Relaxed structures: P63/mmc PdTe(10-10) on P21/c La2Si2O7(001)

2 cells of PdTe(10-10) on 1 of La2Si2O7(001), with [0001] along [100]; the film is strained by +4.9% and −5.0% in the plane and −0.3% along its normal. The learned potential PET-MAD placed the film on the substrate, for up to three pairs of terminations. DFT then relaxed up to 6 Å on each side of the interface, with the rest of the substrate held and the rest of the film rigid, and the same atoms of each slab alone.

The interface (12 La, 42 O, 16 Pd, 12 Si and 16 Te atoms), relaxed in r2SCAN+rVV10:
98
Lattice="5.4243 0 0 0 8.7458 0 0 0 48" pbc="T T F"
O 3.498 3.251 6.823
La 1.684 2.153 7.361
O 0.544 3.92 7.447
Si 4.408 4.219 7.766
O 4.05 5.777 7.801
O 0.098 1.232 9.035
O 1.246 6.981 8.972
La 4.316 7.543 9.058
O 2.94 1.236 9.268
O 4.152 3.617 9.31
Si 4.285 2.062 9.735
Si 1.471 6.635 10.514
O 1.414 5.079 10.985
O 2.853 7.35 11.018
O 0.222 7.448 11.24
La 1.464 0.928 11.283
O 4.529 1.913 11.321
O 1.965 2.873 12.412
Si 1.575 4.435 12.476
La 4.201 7.076 13.163
O 2.808 5.109 13.29
O 0.219 4.668 13.357
O 2.728 0.295 13.453
O 0.138 0.736 13.52
La 4.169 2.703 13.647
Si 1.371 0.062 14.334
O 0.981 7.246 14.397
La 1.494 5.317 15.518
O 3.78 6.428 15.462
O 2.77 3.097 15.653
O 1.542 0.685 15.827
O 0.181 3.019 15.909
Si 1.545 2.225 16.334
Si 4.066 6.52 17.045
O 0.006 5.727 17.469
O 4.07 8.061 17.551
O 2.841 5.648 17.725
O 1.832 2.318 17.916
La 4.117 3.428 17.861
O 4.63 1.5 18.981
Si 4.24 8.684 19.045
La 1.442 6.043 19.732
O 0.049 8.01 19.859
O 2.884 8.451 19.925
O 5.393 4.078 20.022
O 2.803 3.637 20.088
La 1.41 1.67 20.215
Si 4.04 4.28 20.928
O 3.684 5.849 21.018
O 1.148 6.896 22.017
La 4.135 7.834 22.062
O 5.389 1.287 22.157
O 2.756 1.371 22.38
O 4.185 3.64 22.428
Si 4.14 2.079 22.898
Si 1.343 6.712 23.598
O 1.37 5.143 23.995
O 2.661 7.527 24.138
O 0.078 7.519 24.274
La 1.306 1.138 24.376
O 4.348 1.709 24.442
O 1.568 2.976 25.536
Si 1.653 4.552 25.497
O 3.004 5.183 26.087
La 4.081 7.032 26.105
O 0.421 5.262 26.399
Te 1.264 0.121 27.857
Te 0.66 4.818 28.393
Pd 2.315 6.794 29.341
Pd 5.02 7.104 29.299
Pd 2.078 2.31 29.359
Pd 4.821 2.664 29.455
Te 3.629 0.331 30.405
Te 3.348 4.614 30.482
Te 0.764 2.426 31.782
Te 0.752 6.847 31.807
Pd 2.138 0.248 32.844
Pd 4.833 0.279 32.916
Pd 2.089 4.601 32.927
Pd 4.796 4.681 32.882
Te 3.453 2.457 34.075
Te 3.453 6.83 34.075
Te 0.741 0.269 35.3
Te 0.741 4.642 35.3
Pd 2.086 2.455 36.488
Pd 4.808 2.458 36.494
Pd 2.086 6.828 36.488
Pd 4.808 6.831 36.494
Te 3.446 0.27 37.586
Te 3.446 4.643 37.586
Te 0.737 2.46 38.993
Te 0.737 6.832 38.993
Pd 2.102 0.267 39.993
Pd 4.797 0.279 39.991
Pd 2.102 4.639 39.993
Pd 4.797 4.652 39.991
Te 3.454 2.46 41.163
Te 3.454 6.833 41.163

The strained slab of P63/mmc PdTe(10-10) alone (16 Pd and 16 Te atoms), relaxed in r2SCAN+rVV10:
32
Lattice="5.4243 0 0 0 8.7458 0 0 0 26.88" pbc="T T F"
Te 0.764 0.256 7.03
Te 0.764 4.629 7.03
Pd 2.115 2.441 8.159
Pd 4.836 2.442 8.157
Pd 2.116 6.82 8.159
Pd 4.837 6.81 8.157
Te 3.478 0.256 9.15
Te 3.475 4.629 9.15
Te 0.764 2.444 10.569
Te 0.764 6.817 10.57
Pd 2.122 0.257 11.636
Pd 4.829 0.258 11.637
Pd 2.122 4.628 11.635
Pd 4.829 4.632 11.638
Te 3.476 2.444 12.83
Te 3.476 6.817 12.83
Te 0.763 0.256 14.055
Te 0.763 4.629 14.055
Pd 2.109 2.442 15.243
Pd 4.831 2.445 15.249
Pd 2.109 6.815 15.243
Pd 4.831 6.818 15.249
Te 3.468 0.257 16.34
Te 3.468 4.63 16.34
Te 0.759 2.447 17.748
Te 0.759 6.82 17.748
Pd 2.124 0.254 18.748
Pd 4.819 0.266 18.746
Pd 2.124 4.627 18.748
Pd 4.819 4.639 18.746
Te 3.476 2.447 19.918
Te 3.476 6.82 19.918

The interface (12 La, 42 O, 16 Pd, 12 Si and 16 Te atoms), relaxed in r2SCAN+rVV10:
98
Lattice="5.4243 0 0 0 8.7458 0 0 0 48" pbc="T T F"
O 5.419 4.089 6.544
O 2.74 3.845 6.712
La 1.495 5.597 6.793
Si 4.106 4.247 7.442
O 3.914 5.895 7.678
O 1.218 6.728 8.84
O 4.29 3.49 8.875
O 0.071 1.001 9.13
La 4.183 7.782 9.076
O 3.008 1.152 9.464
Si 4.346 2.062 9.648
Si 1.401 6.577 10.447
O 1.389 5.036 10.919
O 2.753 7.328 10.937
O 0.139 7.409 11.082
La 1.412 0.993 11.19
O 4.686 2.287 11.224
O 1.965 2.873 12.361
Si 1.575 4.435 12.424
La 4.201 7.076 13.112
O 2.808 5.109 13.239
O 0.219 4.668 13.305
O 2.728 0.295 13.402
O 0.138 0.736 13.468
La 4.169 2.703 13.595
Si 1.371 0.062 14.282
O 0.981 7.246 14.346
O 3.78 6.428 15.41
La 1.494 5.317 15.466
O 2.77 3.097 15.601
O 1.542 0.685 15.776
O 0.181 3.019 15.858
Si 1.545 2.225 16.282
Si 4.066 6.52 16.993
O 0.006 5.727 17.417
O 4.07 8.061 17.5
O 2.841 5.648 17.674
La 4.117 3.428 17.809
O 1.832 2.318 17.865
O 4.63 1.5 18.929
Si 4.24 8.684 18.993
La 1.442 6.043 19.68
O 0.049 8.01 19.807
O 2.884 8.451 19.873
O 2.803 3.637 20.036
O 5.393 4.078 19.97
La 1.41 1.67 20.164
Si 4.039 4.312 20.855
O 3.632 5.865 20.905
O 0.943 6.533 21.963
La 4.188 7.78 22.04
O 0.012 1.322 22.243
O 2.818 1.434 22.398
O 4.223 3.708 22.371
Si 4.181 2.172 22.879
Si 1.293 6.704 23.525
O 2.596 7.638 23.779
O 0.1 7.642 24.126
O 1.502 5.238 24.182
La 1.367 0.9 24.258
O 4.378 1.999 24.496
O 1.782 2.952 25.446
Si 1.286 4.497 25.579
O 5.231 4.638 26.155
La 3.894 2.99 26.587
O 2.367 5.064 26.72
Te 1.238 1.014 28.192
Te 1.527 5.452 28.567
Pd 0.175 3.141 29.564
Pd 2.807 7.561 29.641
Pd 0.109 7.775 29.633
Pd 2.865 3.451 29.734
Te 4.081 1.126 30.665
Te 4.306 5.52 30.667
Te 1.464 7.664 32.032
Te 1.429 3.265 32.089
Pd 0.06 1.071 33.083
Pd 2.784 1.099 33.142
Pd 2.836 5.469 33.126
Pd 0.111 5.479 33.173
Te 4.159 3.288 34.325
Te 4.159 7.661 34.325
Te 1.446 1.101 35.55
Te 1.446 5.473 35.55
Pd 0.09 3.289 36.744
Pd 2.792 3.287 36.738
Pd 0.09 7.662 36.744
Pd 2.792 7.66 36.738
Te 4.151 1.102 37.835
Te 4.151 5.475 37.835
Te 1.442 3.291 39.243
Te 1.442 7.664 39.243
Pd 0.078 1.11 40.241
Pd 2.807 1.098 40.242
Pd 0.078 5.483 40.241
Pd 2.807 5.471 40.242
Te 4.159 3.292 41.413
Te 4.159 7.665 41.413
